Relaxed structures from a DFT study of Fe on Al's site at the 1/2⟨110⟩ edge dislocation in Al (Fm-3m)

They can include metastable forms and reference structures, such as a clean host or a free molecule. Learned potentials proposed many of the starting structures, and made any amorphous part.

The defect in the dipole's cell (Al743Fe), relaxed in PBEsol with the first 502 atoms held:
744
Lattice="44.2214 0 0 0.0733 27.8419 2.4589 0 0 9.8355" pbc="T T T"
Al 5.705 1.381 0.748
Al 17.616 1.38 0.744
Al 8.663 1.494 0.717
Al 11.652 1.538 0.703
Al 14.649 1.497 0.713
Al 35.269 0.74 0.849
Al 29.39 0.795 0.841
Al 38.201 0.826 0.834
Al 26.454 0.918 0.82
Al 41.128 0.952 0.814
Al 23.516 1.069 0.798
Al 44.054 1.094 0.795
Al 2.763 1.239 0.775
Al 20.571 1.227 0.774
Al 29.549 7.71 0.784
Al 26.724 7.805 0.781
Al 23.913 7.932 0.781
Al 43.688 7.966 0.775
Al 2.254 8.104 0.787
Al 21.132 8.079 0.795
Al 18.395 8.247 0.841
Al 4.997 8.258 0.827
Al 32.329 0.727 0.852
Al 7.69 8.405 0.917
Al 15.707 8.394 0.939
Al 10.361 8.413 1.019
Al 13.035 8.398 1.031
Al 7.086 3.719 1.524
Al 16.238 3.718 1.517
Al 10.112 3.793 1.476
Al 13.195 3.79 1.47
Al 33.798 3.027 1.644
Al 27.994 3.139 1.628
Al 30.898 3.052 1.641
Al 36.697 3.073 1.636
Al 39.597 3.172 1.621
Al 25.085 3.265 1.61
Al 42.499 3.298 1.605
Al 1.188 3.435 1.587
Al 22.164 3.411 1.589
Al 4.118 3.578 1.564
Al 19.221 3.568 1.561
Al 25.406 10.202 1.598
Al 22.637 10.352 1.61
Al 3.505 10.539 1.625
Al 19.889 10.521 1.634
Al 22.864 17.443 1.628
Al 20.097 17.596 1.641
Al 6.101 17.719 1.649
Al 17.312 17.719 1.646
Al 8.904 17.8 1.65
Al 11.71 17.828 1.65
Al 14.514 17.8 1.649
Al 6.241 10.697 1.658
Al 17.155 10.689 1.668
Al 8.977 10.79 1.696
Al 11.7 10.8 1.716
Al 14.421 10.78 1.704
Al 11.655 6.036 2.095
Al 8.524 6.027 2.199
Al 14.783 6.018 2.173
Al 5.454 5.922 2.335
Al 17.883 5.912 2.322
Al 32.364 5.342 2.441
Al 29.497 5.393 2.436
Al 35.23 5.352 2.439
Al 38.097 5.42 2.431
Al 26.625 5.492 2.425
Al 40.967 5.527 2.42
Al 23.745 5.62 2.411
Al 43.842 5.652 2.407
Al 2.512 5.784 2.388
Al 20.845 5.761 2.386
Al 24.095 12.63 2.425
Al 21.346 12.799 2.448
Al 24.37 19.717 2.442
Al 1.468 26.739 2.443
Al 22.008 26.727 2.445
Al 4.394 26.88 2.424
Al 19.069 26.879 2.423
Al 7.321 27.003 2.404
Al 16.133 27.007 2.401
Al 4.802 12.976 2.467
Al 18.598 12.964 2.473
Al 7.563 13.094 2.491
Al 10.326 13.146 2.512
Al 13.083 13.143 2.515
Al 15.841 13.085 2.497
Al 21.592 19.866 2.459
Al 4.633 19.992 2.464
Al 18.784 19.995 2.46
Al 7.463 20.091 2.46
Al 10.297 20.148 2.455
Al 13.13 20.15 2.454
Al 15.961 20.096 2.456
Al 27.911 26.417 2.5
Al 24.955 26.569 2.469
Al 42.76 26.595 2.463
Al 22.045 1.147 3.245
Al 1.297 1.166 3.244
Al 4.233 1.311 3.221
Al 19.095 1.305 3.219
Al 7.181 1.444 3.191
Al 16.135 1.446 3.186
Al 10.153 1.526 3.166
Al 13.155 1.528 3.164
Al 28.135 7.753 3.241
Al 25.316 7.866 3.239
Al 0.865 8.034 3.237
Al 22.517 8.003 3.244
Al 33.799 0.723 3.311
Al 30.859 0.752 3.307
Al 36.736 0.776 3.302
Al 27.922 0.852 3.29
Al 39.665 0.886 3.283
Al 24.986 0.992 3.268
Al 42.591 1.023 3.263
Al 3.632 8.179 3.261
Al 19.757 8.16 3.271
Al 6.349 8.34 3.325
Al 17.047 8.333 3.343
Al 22.78 15.08 3.26
Al 20.027 15.244 3.281
Al 6.145 15.385 3.292
Al 17.263 15.379 3.293
Al 8.927 15.467 3.3
Al 11.709 15.494 3.305
Al 14.488 15.464 3.302
Al 26.151 21.96 3.344
Al 23.22 22.108 3.301
Al 3.112 22.243 3.283
Al 20.329 22.245 3.282
Al 5.983 22.359 3.272
Al 8.851 22.444 3.263
Al 14.583 22.448 3.261
Al 17.453 22.364 3.269
Al 11.717 22.477 3.258
Al 9.027 8.428 3.433
Al 11.697 8.394 3.499
Al 14.37 8.41 3.452
Al 11.652 3.796 3.923
Al 2.65 3.506 4.036
Al 20.697 3.488 4.035
Al 17.735 3.647 4
Al 5.596 3.651 4.005
Al 8.59 3.769 3.958
Al 14.726 3.768 3.95
Al 32.348 3.03 4.102
Al 35.247 3.042 4.1
Al 29.447 3.089 4.094
Al 38.147 3.118 4.088
Al 26.541 3.199 4.078
Al 41.047 3.233 4.072
Al 23.627 3.337 4.059
Al 43.952 3.366 4.055
Al 26.798 10.138 4.054
Al 24.019 10.274 4.062
Al 21.261 10.434 4.079
Al 2.13 10.458 4.072
Al 4.874 10.62 4.099
Al 18.521 10.609 4.109
Al 15.787 10.747 4.146
Al 7.609 10.757 4.136
Al 24.239 17.359 4.075
Al 21.483 17.522 4.095
Al 4.702 17.663 4.107
Al 18.706 17.662 4.103
Al 7.502 17.765 4.108
Al 10.307 17.821 4.109
Al 13.113 17.821 4.108
Al 15.914 17.766 4.107
Al 24.828 24.307 4.126
Al 1.567 24.467 4.101
Al 21.895 24.46 4.102
Al 4.472 24.598 4.084
Al 18.979 24.6 4.082
Al 7.372 24.71 4.068
Al 16.072 24.715 4.065
Al 10.271 24.779 4.057
Al 13.17 24.782 4.056
Al 10.341 10.801 4.169
Al 13.059 10.794 4.173
Al 10.096 6.039 4.586
Al 13.213 6.032 4.57
Al 6.968 5.985 4.738
Al 16.353 5.978 4.715
Al 19.376 5.836 4.822
Al 3.973 5.853 4.828
Al 11.724 27.094 4.846
Al 33.797 5.339 4.899
Al 28.062 5.438 4.89
Al 30.931 5.361 4.898
Al 36.663 5.38 4.894
Al 39.532 5.47 4.885
Al 25.187 5.554 4.878
Al 42.403 5.588 4.873
Al 1.063 5.718 4.858
Al 22.299 5.689 4.859
Al 25.473 12.552 4.875
Al 22.72 12.714 4.894
Al 3.424 12.899 4.914
Al 19.973 12.884 4.919
Al 6.181 13.042 4.938
Al 17.221 13.032 4.944
Al 22.986 19.793 4.912
Al 20.191 19.933 4.919
Al 6.047 20.046 4.921
Al 17.374 20.05 4.917
Al 8.88 20.126 4.916
Al 14.546 20.129 4.914
Al 11.713 20.156 4.913
Al 26.432 26.49 4.943
Al 23.481 26.648 4.915
Al 44.226 26.667 4.911
Al 2.931 26.811 4.892
Al 20.538 26.804 4.893
Al 5.857 26.946 4.872
Al 17.601 26.947 4.871
Al 8.787 27.05 4.854
Al 14.664 27.054 4.852
Al 8.945 13.128 4.961
Al 14.462 13.121 4.967
Al 11.705 13.151 4.976
Al 29.393 26.355 4.975
Al 8.663 1.494 5.635
Al 11.652 1.538 5.621
Al 14.649 1.497 5.631
Al 26.454 0.919 5.738
Al 41.128 0.952 5.732
Al 23.516 1.069 5.716
Al 44.054 1.094 5.713
Al 2.763 1.239 5.692
Al 20.571 1.227 5.692
Al 5.705 1.381 5.666
Al 17.616 1.38 5.662
Al 29.549 7.71 5.702
Al 26.724 7.805 5.698
Al 23.913 7.932 5.698
Al 43.688 7.966 5.693
Al 2.254 8.104 5.704
Al 21.132 8.079 5.712
Al 4.997 8.258 5.745
Al 24.154 14.994 5.707
Al 21.405 15.164 5.73
Al 4.758 15.325 5.746
Al 18.647 15.317 5.747
Al 21.772 22.178 5.749
Al 4.548 22.304 5.736
Al 18.89 22.308 5.734
Al 7.418 22.407 5.726
Al 16.018 22.412 5.723
Al 10.284 22.468 5.719
Al 13.15 22.47 5.718
Al 32.329 0.727 5.77
Al 35.269 0.74 5.767
Al 29.39 0.795 5.759
Al 38.201 0.826 5.752
Al 18.395 8.247 5.759
Al 7.69 8.405 5.835
Al 7.536 15.433 5.756
Al 15.876 15.428 5.757
Al 10.318 15.488 5.762
Al 13.099 15.486 5.763
Al 24.678 22.036 5.776
Al 10.361 8.413 5.937
Al 13.035 8.397 5.948
Al 15.707 8.394 5.856
Al 7.086 3.719 6.442
Al 16.238 3.718 6.435
Al 10.112 3.792 6.393
Al 13.195 3.789 6.388
Al 27.994 3.139 6.546
Al 39.597 3.172 6.539
Al 25.085 3.265 6.528
Al 42.499 3.298 6.522
Al 1.188 3.435 6.505
Al 22.164 3.411 6.507
Al 4.118 3.578 6.481
Al 19.221 3.568 6.479
Al 25.406 10.202 6.516
Al 22.637 10.352 6.528
Al 3.505 10.539 6.543
Al 22.864 17.443 6.545
Al 20.435 24.532 6.55
Al 5.922 24.658 6.534
Al 17.525 24.662 6.532
Al 8.822 24.752 6.52
Al 11.72 24.79 6.514
Al 14.621 24.756 6.518
Al 33.798 3.027 6.561
Al 30.898 3.052 6.558
Al 36.697 3.073 6.554
Al 19.889 10.521 6.552
Al 6.241 10.697 6.576
Al 17.155 10.689 6.586
Al 8.977 10.79 6.614
Al 11.7 10.8 6.634
Al 14.421 10.78 6.622
Al 20.097 17.596 6.559
Al 6.101 17.719 6.567
Al 17.312 17.719 6.564
Al 8.904 17.8 6.567
Al 11.71 17.828 6.567
Al 14.514 17.8 6.566
Al 26.307 24.227 6.601
Al 23.359 24.385 6.572
Al 3.02 24.534 6.551
Al 11.655 6.036 7.013
Al 8.525 6.027 7.116
Al 14.782 6.018 7.09
Al 17.883 5.912 7.24
Al 38.097 5.42 7.349
Al 26.625 5.492 7.343
Al 40.967 5.527 7.338
Al 23.745 5.62 7.328
Al 43.842 5.652 7.325
Al 2.512 5.784 7.306
Al 20.845 5.761 7.304
Al 5.454 5.922 7.253
Al 24.095 12.63 7.343
Al 4.394 26.88 7.342
Al 19.069 26.879 7.341
Al 7.321 27.003 7.321
Al 16.133 27.007 7.319
Al 10.255 27.081 7.307
Al 13.195 27.084 7.307
Al 32.364 5.342 7.358
Al 29.497 5.393 7.354
Al 35.23 5.352 7.356
Al 21.346 12.799 7.365
Al 4.802 12.976 7.385
Al 18.598 12.964 7.391
Al 7.563 13.094 7.408
Al 10.326 13.146 7.43
Al 13.083 13.143 7.433
Al 15.841 13.085 7.415
Al 24.37 19.717 7.36
Al 21.592 19.866 7.376
Al 4.633 19.992 7.382
Al 18.784 19.995 7.377
Al 7.463 20.091 7.377
Al 10.297 20.148 7.373
Al 13.13 20.15 7.372
Al 15.961 20.096 7.374
Al 27.911 26.417 7.418
Al 24.955 26.569 7.387
Al 42.76 26.595 7.38
Al 1.468 26.739 7.361
Al 22.008 26.727 7.363
Al 4.233 1.311 8.139
Al 19.095 1.305 8.136
Al 7.181 1.444 8.108
Al 16.135 1.446 8.104
Al 10.153 1.526 8.083
Al 13.154 1.528 8.081
Al 33.799 0.723 8.229
Al 30.859 0.752 8.224
Al 36.736 0.776 8.219
Al 27.922 0.852 8.207
Al 39.665 0.886 8.2
Al 24.986 0.992 8.185
Al 42.591 1.023 8.18
Al 22.045 1.147 8.163
Al 1.297 1.166 8.161
Al 28.135 7.753 8.158
Al 25.316 7.866 8.156
Al 0.865 8.034 8.155
Al 22.518 8.003 8.161
Al 3.632 8.179 8.178
Al 19.757 8.159 8.188
Al 6.349 8.34 8.242
Al 22.78 15.08 8.178
Al 20.027 15.244 8.198
Al 6.145 15.385 8.21
Al 17.263 15.379 8.211
Al 8.927 15.467 8.218
Al 11.709 15.494 8.223
Al 14.488 15.464 8.22
Al 23.22 22.108 8.219
Al 3.112 22.243 8.201
Al 20.329 22.245 8.2
Al 5.983 22.359 8.19
Al 8.851 22.444 8.18
Al 14.583 22.448 8.178
Al 17.453 22.364 8.187
Al 11.717 22.477 8.176
Al 17.047 8.334 8.26
Al 26.151 21.96 8.262
Al 9.026 8.428 8.35
Al 11.697 8.394 8.416
Al 14.37 8.41 8.369
Al 11.652 3.796 8.841
Al 17.735 3.647 8.917
Al 5.597 3.651 8.922
Al 8.59 3.769 8.875
Al 14.726 3.768 8.867
Al 32.348 3.03 9.02
Al 35.247 3.042 9.017
Al 29.447 3.089 9.011
Al 38.147 3.118 9.005
Al 26.541 3.199 8.996
Al 41.047 3.233 8.989
Al 23.627 3.337 8.976
Al 43.952 3.366 8.972
Al 2.649 3.506 8.953
Al 20.697 3.488 8.953
Al 26.798 10.138 8.971
Al 24.019 10.274 8.979
Al 21.261 10.434 8.996
Al 2.13 10.458 8.99
Al 4.874 10.62 9.017
Al 18.522 10.609 9.026
Al 24.239 17.359 8.993
Al 21.483 17.522 9.012
Al 4.702 17.663 9.024
Al 18.706 17.662 9.021
Al 7.502 17.765 9.025
Al 10.307 17.821 9.026
Al 13.113 17.821 9.025
Al 15.914 17.766 9.024
Al 24.828 24.307 9.044
Al 1.567 24.467 9.018
Al 21.895 24.46 9.019
Al 4.472 24.598 9.001
Al 18.979 24.6 8.999
Al 7.372 24.71 8.985
Al 16.072 24.715 8.983
Al 10.271 24.779 8.975
Al 13.17 24.782 8.974
Al 15.787 10.747 9.063
Al 7.609 10.757 9.053
Al 10.341 10.801 9.086
Al 13.059 10.794 9.09
Al 10.095 6.039 9.503
Al 13.213 6.032 9.488
Al 16.352 5.978 9.631
Al 19.376 5.836 9.739
Al 3.973 5.853 9.745
Al 6.968 5.985 9.654
Al 33.797 5.339 9.816
Al 28.062 5.438 9.807
Al 30.931 5.361 9.815
Al 36.663 5.38 9.811
Al 39.532 5.47 9.802
Al 25.187 5.554 9.795
Al 42.403 5.588 9.79
Al 1.063 5.718 9.775
Al 22.299 5.689 9.777
Al 25.473 12.552 9.792
Al 22.72 12.714 9.812
Al 3.424 12.899 9.832
Al 19.973 12.884 9.837
Al 22.986 19.793 9.829
Al 20.191 19.933 9.836
Al 6.047 20.046 9.838
Al 17.374 20.05 9.834
Al 8.88 20.126 9.833
Al 14.546 20.129 9.831
Al 11.713 20.156 9.83
Al 23.481 26.648 9.833
Al 44.226 26.667 9.828
Al 2.931 26.811 9.81
Al 20.538 26.804 9.81
Al 5.857 26.946 9.79
Al 17.601 26.948 9.788
Al 8.787 27.05 9.771
Al 11.724 27.094 9.764
Al 14.664 27.054 9.77
Al 6.181 13.042 9.855
Al 17.221 13.032 9.861
Al 8.945 13.128 9.878
Al 14.462 13.122 9.884
Al 11.705 13.151 9.893
Al 29.393 26.355 9.893
Al 26.432 26.49 9.86
Al 24.154 14.994 10.624
Al 21.405 15.164 10.648
Al 7.418 22.407 10.643
Al 16.018 22.412 10.64
Al 10.284 22.468 10.636
Al 13.15 22.47 10.635
Al 4.758 15.325 10.664
Al 18.647 15.317 10.664
Al 7.536 15.433 10.673
Al 15.876 15.428 10.674
Al 10.318 15.488 10.68
Al 13.099 15.486 10.681
Al 24.677 22.036 10.693
Al 21.772 22.178 10.667
Al 4.548 22.304 10.654
Al 18.89 22.308 10.651
Al 17.525 24.662 11.449
Al 8.822 24.751 11.437
Al 11.72 24.79 11.431
Al 14.621 24.756 11.435
Al 26.307 24.227 11.519
Al 23.359 24.385 11.489
Al 3.02 24.534 11.468
Al 20.435 24.532 11.468
Al 5.922 24.658 11.452
Al 10.255 27.081 12.225
Al 13.195 27.084 12.224
Al 32.383 7.667 0.786
Al 35.217 7.674 0.786
Al 38.045 7.738 0.782
Al 40.872 7.844 0.776
Al 31.109 17.025 1.535
Al 33.889 16.991 1.533
Al 30.995 10.009 1.591
Al 33.805 9.996 1.594
Al 28.195 10.084 1.592
Al 36.603 10.053 1.593
Al 39.397 10.122 1.596
Al 42.194 10.237 1.595
Al 0.749 10.382 1.605
Fe 36.505 16.987 1.577
Al 28.359 17.11 1.569
Al 39.142 17.124 1.584
Al 25.616 17.273 1.603
Al 41.953 17.301 1.623
Al 0.509 17.455 1.639
Al 3.3 17.599 1.646
Al 35.155 19.268 2.229
Al 32.491 19.398 2.193
Al 37.756 19.311 2.322
Al 29.804 19.409 2.286
Al 32.405 12.323 2.397
Al 29.629 12.378 2.4
Al 35.193 12.377 2.399
Al 37.963 12.446 2.409
Al 26.856 12.484 2.41
Al 40.746 12.509 2.42
Al 43.508 12.662 2.43
Al 2.044 12.822 2.446
Al 27.109 19.547 2.391
Al 40.452 19.568 2.415
Al 43.23 19.727 2.46
Al 1.809 19.865 2.466
Al 30.886 26.304 2.529
Al 33.89 26.269 2.532
Al 36.864 26.33 2.517
Al 39.814 26.444 2.486
Al 30.966 7.68 3.244
Al 33.798 7.661 3.246
Al 36.631 7.699 3.24
Al 39.463 7.784 3.237
Al 42.283 7.903 3.234
Al 33.776 14.643 3.202
Al 31.036 14.681 3.197
Al 28.284 14.772 3.212
Al 36.554 14.79 3.152
Al 39.338 14.777 3.243
Al 25.528 14.912 3.235
Al 42.075 14.938 3.258
Al 0.604 15.104 3.269
Al 3.369 15.256 3.282
Al 41.548 21.969 3.32
Al 0.234 22.112 3.296
Al 38.572 21.805 3.374
Al 35.48 21.722 3.52
Al 29.195 21.821 3.457
Al 32.355 21.765 3.582
Al 35.194 17.017 3.902
Al 37.84 17.068 3.95
Al 35.203 10.004 4.048
Al 38.003 10.069 4.049
Al 32.469 16.996 3.98
Al 29.727 17.058 4.01
Al 26.985 17.187 4.045
Al 29.594 10.04 4.052
Al 32.398 9.995 4.051
Al 40.8 10.174 4.055
Al 43.586 10.307 4.06
Al 40.579 17.205 4.056
Al 43.349 17.38 4.092
Al 1.905 17.529 4.101
Al 39.92 24.167 4.138
Al 42.869 24.322 4.118
Al 30.816 24.032 4.209
Al 33.913 23.998 4.227
Al 36.942 24.038 4.188
Al 27.795 24.149 4.161
Al 31.143 19.39 4.686
Al 33.813 19.388 4.655
Al 36.463 19.382 4.793
Al 28.458 19.464 4.802
Al 39.117 19.473 4.845
Al 31.014 12.342 4.86
Al 33.798 12.322 4.862
Al 28.239 12.424 4.863
Al 36.578 12.37 4.856
Al 39.358 12.449 4.878
Al 42.129 12.582 4.886
Al 0.668 12.74 4.896
Al 25.747 19.633 4.881
Al 41.843 19.644 4.896
Al 0.41 19.799 4.923
Al 3.219 19.931 4.923
Al 41.288 26.519 4.931
Al 32.387 26.273 4.991
Al 35.381 26.288 4.988
Al 38.341 26.38 4.957
Al 35.179 14.693 5.618
Al 37.934 14.755 5.643
Al 32.382 7.665 5.705
Al 35.216 7.676 5.703
Al 38.047 7.739 5.698
Al 40.874 7.841 5.694
Al 29.662 14.721 5.664
Al 32.417 14.664 5.657
Al 26.903 14.835 5.681
Al 40.697 14.862 5.711
Al 43.448 15.021 5.723
Al 1.989 15.179 5.733
Al 1.674 22.178 5.748
Al 27.652 21.884 5.846
Al 40.078 21.901 5.793
Al 43.01 22.041 5.763
Al 37.044 21.786 5.927
Al 30.781 21.782 5.991
Al 33.907 21.753 6.044
Al 33.808 17.005 6.442
Al 30.997 10.012 6.512
Al 33.801 9.99 6.513
Al 36.603 10.034 6.51
Al 28.196 10.086 6.512
Al 39.401 10.114 6.515
Al 42.193 10.24 6.517
Al 0.749 10.384 6.525
Al 31.088 17.03 6.456
Al 36.519 17.03 6.469
Al 28.349 17.111 6.487
Al 39.236 17.138 6.519
Al 25.613 17.273 6.521
Al 41.979 17.3 6.541
Al 0.522 17.455 6.557
Al 3.302 17.599 6.564
Al 29.297 24.078 6.642
Al 38.444 24.11 6.619
Al 41.403 24.253 6.583
Al 0.11 24.395 6.565
Al 32.356 24.012 6.685
Al 35.434 24.006 6.677
Al 32.461 19.42 7.117
Al 29.792 19.412 7.206
Al 35.126 19.351 7.19
Al 32.409 12.332 7.317
Al 35.188 12.339 7.319
Al 29.628 12.383 7.32
Al 37.967 12.402 7.327
Al 26.855 12.483 7.327
Al 40.74 12.521 7.339
Al 43.508 12.667 7.349
Al 37.789 19.406 7.309
Al 27.103 19.547 7.31
Al 40.489 19.584 7.34
Al 2.045 12.821 7.363
Al 43.241 19.729 7.375
Al 1.815 19.865 7.385
Al 30.884 26.305 7.443
Al 36.863 26.325 7.435
Al 39.818 26.45 7.402
Al 33.886 26.27 7.451
Al 31.06 14.697 8.121
Al 33.821 14.675 8.125
Al 36.556 14.694 8.089
Al 28.286 14.77 8.13
Al 30.966 7.682 8.163
Al 33.8 7.666 8.165
Al 36.631 7.702 8.16
Al 39.46 7.789 8.157
Al 42.282 7.904 8.152
Al 39.293 14.805 8.167
Al 25.53 14.911 8.154
Al 42.052 14.952 8.18
Al 0.602 15.101 8.187
Al 3.369 15.255 8.201
Al 41.558 21.985 8.231
Al 0.236 22.113 8.214
Al 38.594 21.852 8.298
Al 29.192 21.826 8.373
Al 35.483 21.743 8.468
Al 32.34 21.778 8.512
Al 32.475 17.032 8.916
Al 29.729 17.056 8.929
Al 29.596 10.044 8.97
Al 32.4 10.001 8.972
Al 35.206 10.011 8.972
Al 37.998 10.075 8.973
Al 40.796 10.181 8.975
Al 43.583 10.312 8.978
Al 35.194 16.995 9.002
Al 37.841 17.061 9.043
Al 26.985 17.184 8.964
Al 40.577 17.234 8.998
Al 43.347 17.378 9.009
Al 1.905 17.528 9.022
Al 42.874 24.328 9.034
Al 30.813 24.037 9.126
Al 33.904 24.004 9.148
Al 36.947 24.042 9.11
Al 27.795 24.15 9.079
Al 39.932 24.184 9.063
Al 31.126 19.408 9.611
Al 33.79 19.435 9.569
Al 36.461 19.268 9.735
Al 28.453 19.462 9.722
Al 33.803 12.333 9.778
Al 28.241 12.426 9.781
Al 31.02 12.351 9.775
Al 36.577 12.411 9.792
Al 39.348 12.466 9.797
Al 42.123 12.592 9.801
Al 0.667 12.742 9.814
Al 39.138 19.532 9.767
Al 25.745 19.632 9.799
Al 41.856 19.662 9.821
Al 0.41 19.796 9.842
Al 3.22 19.93 9.843
Al 32.381 26.276 9.91
Al 35.38 26.292 9.907
Al 38.344 26.384 9.878
Al 41.291 26.522 9.851
Al 29.671 14.722 10.576
Al 32.449 14.678 10.574
Al 26.907 14.834 10.601
Al 35.217 14.757 10.603
Al 37.893 14.826 10.627
Al 40.666 14.873 10.629
Al 43.439 15.023 10.636
Al 1.984 15.179 10.653
Al 40.093 21.921 10.723
Al 43.009 22.047 10.681
Al 1.674 22.177 10.666
Al 37.051 21.721 10.829
Al 27.652 21.885 10.764
Al 30.769 21.791 10.915
Al 33.916 21.757 10.977
Al 38.431 24.093 11.54
Al 41.407 24.255 11.51
Al 0.112 24.396 11.486
Al 32.358 24.011 11.603
Al 35.45 23.997 11.587
Al 29.298 24.081 11.561
